Relaxed structures: Fr2NbSeBr5

One point defect at a time was put into Fr2NbSeBr5: Br-on-Nb antisite; Fr vacancy; He interstitial. The perfect cell has 36 atoms. Its lattice was held, and the atoms relaxed.

Fr2NbSeBr5 (I4mm), relaxed in r2SCAN:
{"group": "I4mm", "cell": {"a": 7.728, "c": 11.173}, "sites": [["Br", "2a", 0, 0, 0.5246], ["Br", "8c", 0.2354, 0.2354, 0.7505], ["Fr", "4b", 0, 0.5, 0.0017], ["Nb", "2a", 0, 0, 0.7747], ["Se", "2a", 0, 0, 0.9826]]}

A neutral Br-on-Nb antisite in Fr2NbSeBr5 (I4mm), 36-atom cell, relaxed in r2SCAN:
{"group": "I4mm", "cell": {"a": 10.93, "c": 22.346}, "sites": [["Br", "2a", 0, 0, 0.1063], ["Br", "2a", 0, 0, 0.2414], ["Br", "2a", 0, 0, 0.7386], ["Br", "4b", 0, 0.5, 0.4884], ["Br", "8d", 0, 0.2356, 0.6259], ["Br", "8d", 0, 0.2459, 0.1227], ["Br", "8d", 0, 0.264, 0.875], ["Br", "8d", 0, 0.265, 0.3753], ["Fr", "8c", 0.2465, 0.2465, 0.2488], ["Fr", "8c", 0.2479, 0.2479, 0.4997], ["Nb", "2a", 0, 0, 0.6143], ["Nb", "4b", 0, 0.5, 0.3632], ["Se", "2a", 0, 0, 0.004], ["Se", "2a", 0, 0, 0.5102], ["Se", "4b", 0, 0.5, 0.2591]]}

A neutral Br-on-Nb antisite in Fr2NbSeBr5 (I4mm), 36-atom cell, relaxed in PBEsol:
{"group": "I4mm", "cell": {"a": 10.683, "c": 21.889}, "sites": [["Br", "2a", 0, 0, 0.1083], ["Br", "2a", 0, 0, 0.2415], ["Br", "2a", 0, 0, 0.739], ["Br", "4b", 0, 0.5, 0.4885], ["Br", "8d", 0, 0.2389, 0.6258], ["Br", "8d", 0, 0.2487, 0.1245], ["Br", "8d", 0, 0.2608, 0.8748], ["Br", "8d", 0, 0.2616, 0.3752], ["Fr", "8c", 0.2478, 0.2478, 0.2491], ["Fr", "8c", 0.2489, 0.2489, 0.4999], ["Nb", "2a", 0, 0, 0.6138], ["Nb", "4b", 0, 0.5, 0.3628], ["Se", "2a", 0, 0, 0.003], ["Se", "2a", 0, 0, 0.5075], ["Se", "4b", 0, 0.5, 0.2563]]}

A neutral Fr vacancy in Fr2NbSeBr5 (I4mm), 36-atom cell, relaxed in r2SCAN:
{"group": "Fmm2", "cell": {"a": 15.457, "b": 15.457, "c": 22.346}, "sites": [["Br", "8c", 0, 0.2498, 0.4889], ["Br", "8d", 0.2453, 0, 0.2374], ["Br", "16e", 0.1165, 0.1333, 0.3744], ["Br", "16e", 0.1181, 0.1325, 0.8756], ["Br", "16e", 0.1314, 0.1176, 0.1236], ["Br", "16e", 0.134, 0.117, 0.6255], ["Fr", "4a", 0, 0, 0.2491], ["Fr", "4a", 0, 0, 0.4999], ["Fr", "4a", 0, 0, 0.9983], ["Fr", "8b", 0.25, 0.25, 0.2492], ["Fr", "8b", 0.25, 0.25, 0.4993], ["Nb", "8c", 0, 0.2462, 0.8617], ["Nb", "8d", 0.2489, 0, 0.6133], ["Se", "8c", 0, 0.2467, 0.7579], ["Se", "8d", 0.2494, 0, 0.0086]]}

A neutral Fr vacancy in Fr2NbSeBr5 (I4mm), 36-atom cell, relaxed in PBEsol:
{"group": "Fmm2", "cell": {"a": 15.109, "b": 15.109, "c": 21.889}, "sites": [["Br", "8c", 0, 0.2498, 0.4897], ["Br", "8d", 0.2456, 0, 0.238], ["Br", "16e", 0.118, 0.1316, 0.3748], ["Br", "16e", 0.12, 0.1309, 0.8755], ["Br", "16e", 0.13, 0.1191, 0.1241], ["Br", "16e", 0.1316, 0.1192, 0.6256], ["Fr", "4a", 0, 0, 0.2494], ["Fr", "4a", 0, 0, 0.5], ["Fr", "4a", 0, 0, 0.9986], ["Fr", "8b", 0.25, 0.25, 0.2494], ["Fr", "8b", 0.25, 0.25, 0.4995], ["Nb", "8c", 0, 0.2461, 0.862], ["Nb", "8d", 0.2482, 0, 0.6134], ["Se", "8c", 0, 0.2478, 0.7558], ["Se", "8d", 0.249, 0, 0.0062]]}

A neutral He interstitial in Fr2NbSeBr5 (I4mm), 36-atom cell, relaxed in r2SCAN:
{"group": "I4mm", "cell": {"a": 10.93, "c": 22.346}, "sites": [["Br", "2a", 0, 0, 0.236], ["Br", "2a", 0, 0, 0.739], ["Br", "4b", 0, 0.5, 0.4878], ["Br", "8d", 0, 0.2354, 0.1237], ["Br", "8d", 0, 0.2357, 0.626], ["Br", "8d", 0, 0.2645, 0.8746], ["Br", "8d", 0, 0.2658, 0.3749], ["Fr", "8c", 0.2497, 0.2497, 0.2491], ["Fr", "8c", 0.2498, 0.2498, 0.4993], ["He", "2a", 0, 0, 0.3719], ["Nb", "2a", 0, 0, 0.1114], ["Nb", "2a", 0, 0, 0.6144], ["Nb", "4b", 0, 0.5, 0.3624], ["Se", "2a", 0, 0, 0.0075], ["Se", "2a", 0, 0, 0.5105], ["Se", "4b", 0, 0.5, 0.2585]]}

A neutral He interstitial in Fr2NbSeBr5 (I4mm), 36-atom cell, relaxed in PBEsol:
{"group": "I4mm", "cell": {"a": 10.683, "c": 21.889}, "sites": [["Br", "2a", 0, 0, 0.2365], ["Br", "2a", 0, 0, 0.7399], ["Br", "4b", 0, 0.5, 0.4886], ["Br", "8d", 0, 0.239, 0.1239], ["Br", "8d", 0, 0.2392, 0.6262], ["Br", "8d", 0, 0.2609, 0.8748], ["Br", "8d", 0, 0.2626, 0.3753], ["Fr", "8c", 0.2497, 0.2497, 0.2493], ["Fr", "8c", 0.2498, 0.2498, 0.4996], ["He", "2a", 0, 0, 0.3708], ["Nb", "2a", 0, 0, 0.1114], ["Nb", "2a", 0, 0, 0.6146], ["Nb", "4b", 0, 0.5, 0.3625], ["Se", "2a", 0, 0, 0.0052], ["Se", "2a", 0, 0, 0.5085], ["Se", "4b", 0, 0.5, 0.2563]]}
